Relaxed structures from a DFT study of the etch step *ZrF5 + HF(g) → *ZrF5-F + H (on 1 O) (HF splitting its H-F bond) on fluorinated monoclinic ZrO2(-111), with 18.0 F per nm²

They can include metastable forms, forms that only their symmetry keeps from distorting, and reference structures, such as a clean host or a free molecule. Many lattices were held, and may come from another functional. Learned potentials proposed many of the starting structures, and made any amorphous part.

A slab (49 F, 1 H, 48 O and 36 Zr atoms), relaxed in r2SCAN+rVV10 with the first 48 atoms held:
134
Lattice="11.9703 0 0 -4.9808 11.1149 0 0 0 25" pbc="T T F"
F 9.416 1.998 6.005
F 3.769 5.708 6.004
F -1.879 9.416 6
F 6.556 1.361 6.582
F 0.907 5.067 6.582
F 7.224 8.771 6.582
F 2.499 2.951 6.812
F 8.819 6.657 6.812
F 3.168 10.36 6.813
F -0.054 2.424 6.918
F 6.268 6.127 6.92
F 0.618 9.832 6.919
F 1.662 0.015 7.116
F 7.983 3.722 7.116
F 2.332 7.427 7.116
F 10.669 0.321 7.457
F 5.018 4.027 7.457
F -0.633 7.733 7.457
Zr 9.733 2.516 7.792
Zr 4.082 6.221 7.793
Zr -1.568 9.925 7.79
O 4.276 0.652 7.855
O -1.375 4.358 7.854
O 4.945 8.062 7.856
Zr 6.382 0.217 8.083
Zr 0.73 3.923 8.081
Zr 7.05 7.628 8.082
Zr 3.832 2.529 8.253
Zr -1.818 6.235 8.253
Zr 4.502 9.94 8.254
F 8.421 0.907 8.529
F 2.77 4.612 8.528
F -2.88 8.319 8.529
Zr 0.496 0.382 8.725
Zr 6.815 4.087 8.724
Zr 1.165 7.793 8.724
F 1.828 2.098 8.913
F 8.149 5.802 8.914
F 2.499 9.507 8.915
O 5.924 2.207 8.965
O 0.273 5.912 8.964
O 6.593 9.617 8.966
O -0.662 2.122 9.224
O 5.658 5.827 9.225
O 0.008 9.533 9.225
O 8.57 3.279 9.473
O 2.92 6.984 9.473
O -2.73 10.69 9.473
O 3.855 2.965 10.201
O -1.798 6.664 10.196
O 4.52 10.379 10.201
O 6.66 0.25 10.53
O 1.006 3.935 10.516
O 7.328 7.662 10.514
O 0.229 0.291 10.843
O 6.544 3.992 10.846
O 0.888 7.693 10.839
Zr 5.563 2.025 11.129
Zr -0.082 5.716 11.122
Zr 6.213 9.44 11.137
O 4.25 0.464 11.311
O -1.396 4.162 11.322
Zr 6.034 6.079 11.343
O 4.911 7.873 11.285
Zr 0.387 9.773 11.339
Zr -0.294 2.359 11.351
O 9.712 1.741 11.547
Zr 2.954 7.24 11.546
Zr -2.688 10.955 11.53
Zr 8.612 3.548 11.565
O 4.081 5.436 11.586
O -1.589 9.146 11.563
Zr -2.878 7.578 11.725
Zr 8.434 0.172 11.762
Zr 2.772 3.876 11.755
O 1.788 1.899 12.041
O 8.086 5.624 12.028
O 2.442 9.308 12.019
O 7.327 1.966 12.396
O 1.672 5.647 12.361
O -3.996 9.382 12.392
O 4.471 2.919 12.69
O -1.175 6.616 12.668
O 5.177 10.349 12.697
O -0.259 2.566 13.426
O 6.096 6.458 13.409
O 0.399 10.037 13.398
O 2.612 0.032 13.671
O 8.974 3.837 13.69
O 3.329 7.49 13.655
O 2.395 3.681 13.911
F 6.474 3.866 13.937
O -3.217 7.409 13.876
F 0.848 7.489 13.921
O 3.032 11.068 13.887
Zr 1.482 1.817 14.138
Zr 7.827 5.552 14.148
Zr 2.146 9.204 14.129
F 0.157 0.048 14.341
F 5.552 1.273 14.364
F -0.125 4.942 14.366
Zr 4.489 3.356 14.632
Zr -1.133 7.013 14.614
F 6.22 8.842 14.598
Zr 7.61 2.014 14.74
Zr -3.57 9.376 14.659
Zr 5.042 10.775 14.688
O 9.657 1.581 14.772
Zr 1.952 5.658 14.808
O 4.081 5.249 14.963
O -1.517 8.913 14.979
Zr 4.904 7.111 15.126
Zr -0.725 10.797 15.146
Zr -1.415 3.366 15.297
F 3.298 1.846 15.418
F 3.872 9.243 15.449
F -2.425 5.651 15.468
F 0.406 2.3 15.803
F 6.656 5.897 15.764
F 1.009 9.591 15.766
F 5.891 2.958 16.034
F 8.467 3.441 16.017
F 0.272 6.645 16.025
F 2.777 7.116 15.988
F -2.806 10.787 16.009
F 7.534 0.836 16.244
F 1.881 4.513 16.315
F 8.065 8.396 16.26
F 5.81 10.844 16.525
F -0.893 4.328 16.839
F 4.642 0.246 16.904
F 5.212 7.592 16.925
H 10.522 1.086 17.144
F 10.296 2.018 17.254

A slab (49 F, 1 H, 48 O and 36 Zr atoms), relaxed in r2SCAN+rVV10 with the first 48 atoms held:
134
Lattice="11.9703 0 0 -4.9808 11.1149 0 0 0 25" pbc="T T F"
F 9.416 1.998 6.005
F 3.769 5.708 6.004
F -1.879 9.416 6
F 6.556 1.361 6.582
F 0.907 5.067 6.582
F 7.224 8.771 6.582
F 2.499 2.951 6.812
F 8.819 6.657 6.812
F 3.168 10.36 6.813
F -0.054 2.424 6.918
F 6.268 6.127 6.92
F 0.618 9.832 6.919
F 1.662 0.015 7.116
F 7.983 3.722 7.116
F 2.332 7.427 7.116
F 10.669 0.321 7.457
F 5.018 4.027 7.457
F -0.633 7.733 7.457
Zr 9.733 2.516 7.792
Zr 4.082 6.221 7.793
Zr -1.568 9.925 7.79
O 4.276 0.652 7.855
O -1.375 4.358 7.854
O 4.945 8.062 7.856
Zr 6.382 0.217 8.083
Zr 0.73 3.923 8.081
Zr 7.05 7.628 8.082
Zr 3.832 2.529 8.253
Zr -1.818 6.235 8.253
Zr 4.502 9.94 8.254
F 8.421 0.907 8.529
F 2.77 4.612 8.528
F -2.88 8.319 8.529
Zr 0.496 0.382 8.725
Zr 6.815 4.087 8.724
Zr 1.165 7.793 8.724
F 1.828 2.098 8.913
F 8.149 5.802 8.914
F 2.499 9.507 8.915
O 5.924 2.207 8.965
O 0.273 5.912 8.964
O 6.593 9.617 8.966
O -0.662 2.122 9.224
O 5.658 5.827 9.225
O 0.008 9.533 9.225
O 8.57 3.279 9.473
O 2.92 6.984 9.473
O -2.73 10.69 9.473
O 3.832 2.971 10.207
O -1.809 6.62 10.206
O 4.528 10.387 10.189
O 6.629 0.256 10.524
O 0.985 3.919 10.51
O 7.354 7.651 10.527
O 0.242 0.275 10.817
O 6.539 4.012 10.845
O 0.895 7.709 10.844
Zr -0.071 5.694 11.112
Zr 6.229 9.423 11.131
Zr 5.506 2.054 11.163
O 4.921 7.865 11.235
O 4.218 0.472 11.333
Zr -0.333 2.291 11.328
Zr 6.035 6.078 11.338
Zr 0.392 9.793 11.368
O 9.656 1.739 11.491
O -1.354 4.108 11.498
Zr 2.954 7.254 11.533
Zr 8.588 3.563 11.559
O 4.076 5.452 11.579
O -1.571 9.157 11.603
Zr -2.699 10.955 11.556
Zr 8.413 0.169 11.719
Zr 2.775 3.884 11.791
Zr -2.869 7.569 11.751
O 2.473 9.348 12.032
O 1.726 1.957 12.095
O 8.111 5.62 12.055
O 7.266 2.001 12.366
O 1.658 5.655 12.368
O -3.973 9.391 12.407
O -1.142 6.608 12.637
O 5.17 10.283 12.649
O 4.434 2.956 12.73
O -0.45 1.517 13.384
O 6.141 6.474 13.397
O 0.567 10.261 13.409
O 3.338 7.496 13.569
O 2.551 0.066 13.73
O 8.784 3.729 13.682
F 0.872 7.633 13.84
O 8.226 0.18 13.902
O 2.277 3.696 13.946
O -3.161 7.364 13.911
Zr 2.282 9.272 14.143
Zr 1.391 1.792 14.156
F 6.347 3.889 14.224
Zr 7.813 5.527 14.195
F 5.525 1.508 14.525
F -0.12 4.972 14.47
Zr 5.399 11.083 14.51
Zr 7.65 2.136 14.591
Zr -1.079 7.014 14.561
F 6.443 8.945 14.596
Zr 4.305 3.436 14.782
Zr 1.955 5.786 14.762
O -1.342 8.939 14.776
Zr -3.401 9.35 14.754
O 4.028 5.402 14.88
Zr 4.945 7.242 15.048
F 4.145 9.313 15.075
F 0.469 0.048 15.16
Zr -0.596 10.868 15.192
O 9.66 1.788 15.373
F 3.15 1.811 15.472
F -2.348 5.665 15.57
F 0.201 2.693 15.721
F 6.684 6.086 15.77
F 2.715 7.435 15.824
F 1.134 9.686 15.764
F 0.343 6.77 15.986
F 8.249 3.775 16.051
F -2.41 10.548 16.197
F 7.36 1.25 16.265
H 9.464 1.381 16.252
Zr -1.544 3.707 16.289
F 1.994 4.681 16.326
F -3.637 8.292 16.323
F 5.39 10.802 16.437
F 5.211 3.315 16.454
F 4.841 0.367 16.907
F 5.105 7.639 16.881
F -0.702 4.9 17.461
F 10.041 2.606 17.763

A slab (49 F, 1 H, 48 O and 36 Zr atoms), relaxed in r2SCAN+rVV10 with the first 48 atoms held:
134
Lattice="11.9703 0 0 -4.9808 11.1149 0 0 0 25" pbc="T T F"
F 9.416 1.998 6.005
F 3.769 5.708 6.004
F -1.879 9.416 6
F 6.556 1.361 6.582
F 0.907 5.067 6.582
F 7.224 8.771 6.582
F 2.499 2.951 6.812
F 8.819 6.657 6.812
F 3.168 10.36 6.813
F -0.054 2.424 6.918
F 6.268 6.127 6.92
F 0.618 9.832 6.919
F 1.662 0.015 7.116
F 7.983 3.722 7.116
F 2.332 7.427 7.116
F 10.669 0.321 7.457
F 5.018 4.027 7.457
F -0.633 7.733 7.457
Zr 9.733 2.516 7.792
Zr 4.082 6.221 7.793
Zr -1.568 9.925 7.79
O 4.276 0.652 7.855
O -1.375 4.358 7.854
O 4.945 8.062 7.856
Zr 6.382 0.217 8.083
Zr 0.73 3.923 8.081
Zr 7.05 7.628 8.082
Zr 3.832 2.529 8.253
Zr -1.818 6.235 8.253
Zr 4.502 9.94 8.254
F 8.421 0.907 8.529
F 2.77 4.612 8.528
F -2.88 8.319 8.529
Zr 0.496 0.382 8.725
Zr 6.815 4.087 8.724
Zr 1.165 7.793 8.724
F 1.828 2.098 8.913
F 8.149 5.802 8.914
F 2.499 9.507 8.915
O 5.924 2.207 8.965
O 0.273 5.912 8.964
O 6.593 9.617 8.966
O -0.662 2.122 9.224
O 5.658 5.827 9.225
O 0.008 9.533 9.225
O 8.57 3.279 9.473
O 2.92 6.984 9.473
O -2.73 10.69 9.473
O 3.836 2.929 10.208
O -1.812 6.665 10.207
O 4.526 10.357 10.222
O 6.672 0.239 10.548
O 0.994 3.933 10.51
O 7.317 7.691 10.575
O 0.221 0.29 10.835
O 6.54 3.986 10.84
O 0.886 7.68 10.839
Zr 5.566 2.01 11.121
Zr -0.126 5.751 11.15
Zr 6.186 9.451 11.222
O 4.267 0.455 11.319
Zr -0.3 2.344 11.271
O -1.394 4.164 11.349
Zr 6.034 6.072 11.334
O 4.897 7.86 11.333
Zr 0.396 9.762 11.33
O 9.735 1.752 11.477
O 4.033 5.407 11.532
Zr 2.948 7.209 11.531
O -1.595 9.157 11.517
Zr -2.692 10.957 11.544
Zr 8.612 3.563 11.56
Zr 8.476 0.16 11.8
Zr 2.762 3.847 11.76
Zr -2.863 7.603 11.782
O 8.089 5.635 11.996
O 2.455 9.263 12.019
O 1.717 1.905 12.101
O 7.347 1.98 12.373
O 1.608 5.605 12.419
O -3.974 9.433 12.442
O 4.476 2.914 12.691
O -1.156 6.644 12.736
O 5.125 10.353 12.793
H 0.096 3.805 13.437
O 5.985 6.245 13.377
O 0.361 9.845 13.397
O -0.201 2.88 13.456
O 2.757 0.127 13.619
O 8.878 3.875 13.705
O 3.259 7.356 13.653
O 2.912 11.038 13.836
O -3.285 7.404 13.894
F 0.059 0.328 14.006
O 2.437 3.667 13.955
F 6.478 3.796 13.966
Zr 7.787 5.562 14.112
Zr 2.161 9.146 14.116
Zr 1.6 1.74 14.25
O 9.6 1.686 14.187
F 5.583 1.192 14.288
F 0.801 7.414 14.309
F 6.249 8.529 14.284
Zr 7.636 1.969 14.586
Zr 4.547 3.346 14.639
F -0.145 5.056 14.667
Zr 2.047 5.66 14.748
Zr -1.289 7.075 14.786
Zr -3.828 9.394 14.797
Zr 4.994 11.004 14.878
O -1.722 9.023 15.016
O 4.101 5.206 15.076
Zr 4.909 7.103 15.137
Zr -0.719 10.749 15.069
F 3.986 9.21 15.311
Zr -1.451 3.264 15.407
F 3.395 1.85 15.47
F 9.464 5.547 15.504
F 1.818 0.005 15.805
F 0.625 2.599 15.786
F 6.631 5.874 15.761
F 1.112 9.767 15.753
F 5.954 2.759 16.015
F 2.79 7.175 15.981
F 6.496 10.14 15.991
F 8.241 0.592 16.065
F 8.516 3.148 16.073
F 10.632 1.361 16.291
F 8.137 8.186 16.272
F 1.759 4.823 16.412
F -0.397 6.977 16.473
F 5.257 7.633 16.911
F -0.636 11.108 16.924
F -1.173 3.979 17.116
